Relaxed point defects in Zn3Al2Te6 (C2)

Each is one defect in a periodic cell, named by the atoms that it adds and removes. Nearby atoms may have rearranged, and its site needn't be the most stable one. Unless it was free, the lattice is the bulk crystal's, which may come from another functional.

One Te vacancy (Al12Te35Zn18), relaxed in r2SCAN+rVV10:
65
Lattice="-4.0087 8.9905 -7.9913 -4.0087 -8.9905 -7.9913 -21.539 0 -15.9042" pbc="T T T"
Te -26.211 1.477 -28.528
Zn -26.806 5.978 -26.454
Te -24.869 -1.647 -25.716
Te -24.864 4.392 -25.719
Al -22.847 -0.113 -25.169
Te -23.604 -4.421 -23.311
Te -23.646 1.564 -23.292
Te -23.651 7.609 -23.26
Al -21.447 -3.069 -22.618
Al -21.526 2.933 -22.557
Te -19.479 1.391 -22.118
Te -22.171 -1.521 -20.572
Te -15.419 1.486 -20.596
Te -22.253 4.523 -20.547
Zn -20.193 -5.847 -19.918
Zn -20.179 0.166 -19.916
Zn -20.162 6.117 -19.907
Te -18.145 4.44 -19.296
Te -18.137 -1.479 -19.24
Zn -16.604 -5.738 -18.662
Zn -16.035 -0.023 -18.51
Te -14.12 4.395 -17.766
Te -14.112 -1.605 -17.749
Te -20.905 1.392 -17.726
Al -12.07 -0.07 -17.251
Al -18.873 -3.011 -17.192
Al -18.847 2.913 -17.238
Te -16.664 7.54 -16.575
Te -16.702 -4.387 -16.487
Te -9.943 -1.438 -16.536
Te -16.693 1.58 -16.517
Te -12.88 -4.59 -15.484
Te -12.868 1.56 -15.328
Al -10.789 -3.134 -14.667
Al -17.466 -0.059 -14.59
Al -10.713 2.893 -14.619
Te -15.458 -1.636 -14.094
Te -15.406 4.387 -14.079
Te -8.746 1.365 -13.857
Zn -13.496 -6.059 -13.393
Zn -13.4 -0.184 -13.411
Zn -6.836 -2.945 -13.327
Zn -13.506 6.016 -13.348
Te -11.329 -1.538 -12.632
Te -11.401 4.512 -12.597
Zn -9.393 -5.824 -11.948
Zn -9.312 6.154 -11.898
Te -14.177 1.361 -11.319
Te -7.309 4.485 -11.287
Te -7.454 -1.4 -11.24
Zn -8.93 1.082 -11.202
Zn -5.309 -6.019 -10.56
Zn -12.05 -3.053 -10.631
Zn -5.278 -0.081 -10.518
Al -8.119 2.672 -9.426
Al -8.082 -3.044 -9.26
Te -5.943 -4.432 -8.54
Te -5.857 1.58 -8.549
Te -8.848 -1.364 -7.354
Al -6.661 -0.061 -6.649
Te -4.658 -1.635 -6.119
Te -4.678 4.394 -6.135
Zn -2.73 -6.001 -5.415
Zn -2.722 -0.053 -5.382
Te -3.363 1.48 -3.315
